Relaxed point defects in Ti2C (Fd-3m)

Each is one defect in a periodic cell, named by the atoms that it adds and removes. Nearby atoms may have rearranged, and its site needn't be the most stable one. Unless it was free, the lattice is the bulk crystal's, which may come from another functional.

One interstitial Cl atom (C32ClTi64), relaxed in r2SCAN with the lattice free:
97
Lattice="-8.6396 -0.0207 8.6396 0.0208 8.6396 8.6396 -17.2584 17.2586 17.2585" pbc="T T T"
Ti -2.085 2.206 2.215
Ti -4.251 2.099 4.38
C -6.434 4.345 6.468
Ti -4.337 4.275 6.539
Ti -2.11 6.503 6.539
Ti -6.316 2.238 6.564
Ti -6.388 4.272 8.598
Ti -2.107 8.554 8.598
Ti -4.256 6.421 8.701
Ti -8.541 2.046 8.79
Ti -8.573 8.694 10.721
C -4.313 6.478 10.804
C -6.469 8.634 10.792
Ti -8.68 4.23 10.855
Ti -6.416 6.531 10.857
Ti -4.365 8.581 10.857
Ti -8.713 10.878 12.786
Ti -10.731 4.236 12.89
Ti -6.407 8.573 12.899
C -10.82 10.782 12.905
Ti -8.573 6.395 13.02
C -6.469 6.466 12.96
C -4.301 8.634 12.96
Ti -10.865 8.652 12.978
Ti -12.916 10.711 12.975
Ti -12.916 8.649 15.037
Ti -10.938 10.686 15.012
Ti -8.52 13.103 15.012
C -10.82 8.579 15.108
C -12.995 10.759 15.085
Cl -8.616 10.782 15.108
Ti -8.713 8.46 15.204
Ti -15.067 10.829 15.155
Ti -13.003 12.87 15.151
Ti -13.003 10.825 17.196
Ti -15.038 12.876 17.202
Ti -8.66 15.168 17.196
Ti -15.162 8.667 17.325
Ti -17.209 10.714 17.297
C -15.105 10.771 17.259
C -12.932 12.929 17.255
Ti -10.826 12.991 17.317
Ti -12.868 15.033 17.308
C -10.764 15.097 17.255
C -17.256 17.218 17.29
Ti -15.126 17.292 17.336
Ti -15.168 10.718 19.361
Ti -19.389 10.832 19.447
C -17.279 10.784 19.369
Ti -17.327 12.894 19.447
C -10.764 12.929 19.423
Ti -12.868 12.982 19.359
Ti -10.817 15.033 19.359
C -12.92 15.086 19.412
C -15.08 17.246 19.422
Ti -17.185 17.288 19.387
Ti -15.123 19.351 19.387
Ti -15.023 15.143 19.468
Ti -12.977 17.188 19.468
C -17.233 19.398 19.466
Ti -19.386 12.891 21.498
C -17.256 12.964 21.544
Ti -12.977 15.143 21.514
Ti -15.028 17.194 21.52
Ti -17.303 19.469 21.537
Ti -15.126 13.01 21.618
Ti -17.185 15.061 21.614
C -15.08 15.096 21.571
C -12.93 17.246 21.571
Ti -19.474 17.307 21.633
C -19.407 19.411 21.575
C -17.246 21.573 21.575
C -17.233 15.14 23.724
Ti -15.123 15.061 23.677
C -19.407 17.249 23.737
Ti -21.509 17.313 23.683
C -21.517 19.424 23.75
Ti -19.446 19.354 23.68
Ti -17.188 21.611 23.68
C -15.084 21.573 23.737
C -17.258 23.683 23.75
Ti -15.147 23.675 23.683
Ti -19.344 15.148 23.791
Ti -17.303 17.211 23.794
Ti -19.35 17.183 25.841
C -17.246 17.249 25.899
C -23.693 19.401 25.93
Ti -21.596 19.471 25.86
C -21.561 21.577 25.903
C -19.411 23.726 25.903
Ti -17.306 23.761 25.86
Ti -19.463 21.628 25.954
Ti -21.514 21.634 28.005
Ti -19.468 23.68 28.005
C -19.411 21.577 28.052
Ti -21.624 23.789 30.166
Ti -23.781 21.618 30.272
